Relaxed structures: P4/mmm NbIr(100) on Im-3m W(110)

2 cells of NbIr(100) on 3 of W(110), with [010] along [1-1-1]; the film is strained by +0.3% and −4.1% in the plane and +1.7% along its normal. The learned potential PET-MAD placed the film on the substrate, for up to three pairs of terminations. DFT then relaxed up to 6 Å on each side of the interface, with the rest of the substrate held and the rest of the film rigid, and the same atoms of each slab alone.

The interface (10 Ir, 10 Nb and 18 W atoms), relaxed in r2SCAN+rVV10:
38
Lattice="2.7356 0 0 0 7.7376 0 0 0 40.32" pbc="T T F"
W 0.913 1.292 7.112
W 0.001 3.872 7.112
W 1.825 6.451 7.112
W 0.001 0.001 9.263
W 1.825 2.58 9.263
W 0.913 5.16 9.263
W 0.912 1.29 11.491
W 0 3.869 11.491
W 1.824 6.448 11.491
W 0 0 13.726
W 1.822 2.574 13.722
W 0.915 5.161 13.72
W 0.001 3.864 15.93
W 0.888 1.284 15.981
W 1.848 6.45 15.969
W 1.003 5.152 18.129
W 1.74 2.582 18.151
W 2.726 7.731 18.246
Ir 0.219 1.847 20.295
Ir 2.534 5.743 20.297
Nb 1.375 3.792 21.568
Nb 1.373 7.656 21.611
Ir 0.019 1.866 23.127
Ir 2.729 5.713 23.129
Nb 1.374 3.789 24.572
Nb 1.374 7.66 24.576
Ir 0.006 1.855 26.035
Ir 0.006 5.724 26.035
Nb 1.373 3.789 27.485
Nb 1.373 7.658 27.485
Ir 0.005 1.855 28.929
Ir 0.005 5.724 28.929
Nb 1.373 3.789 30.38
Nb 1.373 7.658 30.38
Ir 0.004 1.854 31.909
Ir 0.004 5.723 31.909
Nb 1.373 3.791 33.196
Nb 1.373 7.66 33.196

The strained slab of P4/mmm NbIr(100) alone (10 Ir and 10 Nb atoms), relaxed in r2SCAN+rVV10:
20
Lattice="2.7356 0 0 0 7.7376 0 0 0 25.92" pbc="T T F"
Ir 2.734 1.849 6.605
Ir 2.734 5.717 6.605
Nb 1.366 3.783 7.762
Nb 1.366 7.652 7.762
Ir 2.733 1.848 9.328
Ir 2.733 5.716 9.328
Nb 1.366 3.782 10.757
Nb 1.366 7.651 10.757
Ir 2.733 1.848 12.198
Ir 2.733 5.716 12.198
Nb 1.366 3.782 13.648
Nb 1.366 7.651 13.648
Ir 2.733 1.848 15.092
Ir 2.733 5.716 15.092
Nb 1.365 3.782 16.543
Nb 1.365 7.651 16.543
Ir 2.732 1.847 18.072
Ir 2.732 5.715 18.072
Nb 1.365 3.784 19.359
Nb 1.365 7.652 19.359

The interface (10 Ir, 10 Nb and 18 W atoms), relaxed in r2SCAN+rVV10:
38
Lattice="2.7356 0 0 0 7.7376 0 0 0 40.32" pbc="T T F"
W 0.913 1.292 7
W 0.001 3.872 7
W 1.825 6.451 7
W 0.001 0.001 9.151
W 1.825 2.58 9.151
W 0.913 5.16 9.151
W 0.912 1.29 11.379
W 0 3.869 11.379
W 1.824 6.448 11.379
W 1.82 2.587 13.613
W 0.913 5.15 13.616
W 0 7.73 13.605
W 0.916 1.301 15.801
W 1.833 6.415 15.84
W 2.718 3.879 15.894
W 0.067 -0.001 17.938
W 1.722 2.527 18.068
W 0.924 5.185 18.203
Nb 2.489 3.593 20.402
Nb 2.119 7.502 20.404
Ir 0.918 5.539 21.774
Ir 0.926 1.687 21.863
Nb 2.254 3.628 23.305
Nb 2.307 7.474 23.266
Ir 0.912 1.677 24.731
Ir 0.908 5.557 24.722
Nb 2.279 3.616 26.138
Nb 2.279 7.485 26.138
Ir 0.911 1.682 27.588
Ir 0.911 5.551 27.588
Nb 2.274 3.617 29.037
Nb 2.274 7.486 29.037
Ir 0.911 1.682 30.489
Ir 0.911 5.551 30.489
Nb 2.279 3.618 32.022
Nb 2.279 7.487 32.022
Ir 0.914 1.68 33.226
Ir 0.914 5.549 33.226

The strained slab of P4/mmm NbIr(100) alone (10 Ir and 10 Nb atoms), relaxed in r2SCAN+rVV10:
20
Lattice="2.7356 0 0 0 7.7376 0 0 0 25.92" pbc="T T F"
Nb 2.288 3.609 6.688
Nb 2.288 7.478 6.688
Ir 0.919 1.675 7.953
Ir 0.919 5.543 7.953
Nb 2.287 3.609 9.422
Nb 2.287 7.478 9.422
Ir 0.919 1.675 10.878
Ir 0.919 5.543 10.878
Nb 2.287 3.609 12.272
Nb 2.287 7.478 12.272
Ir 0.919 1.675 13.723
Ir 0.919 5.543 13.723
Nb 2.283 3.61 15.172
Nb 2.283 7.479 15.172
Ir 0.919 1.675 16.624
Ir 0.919 5.543 16.624
Nb 2.288 3.611 18.156
Nb 2.288 7.48 18.156
Ir 0.922 1.673 19.361
Ir 0.922 5.542 19.361
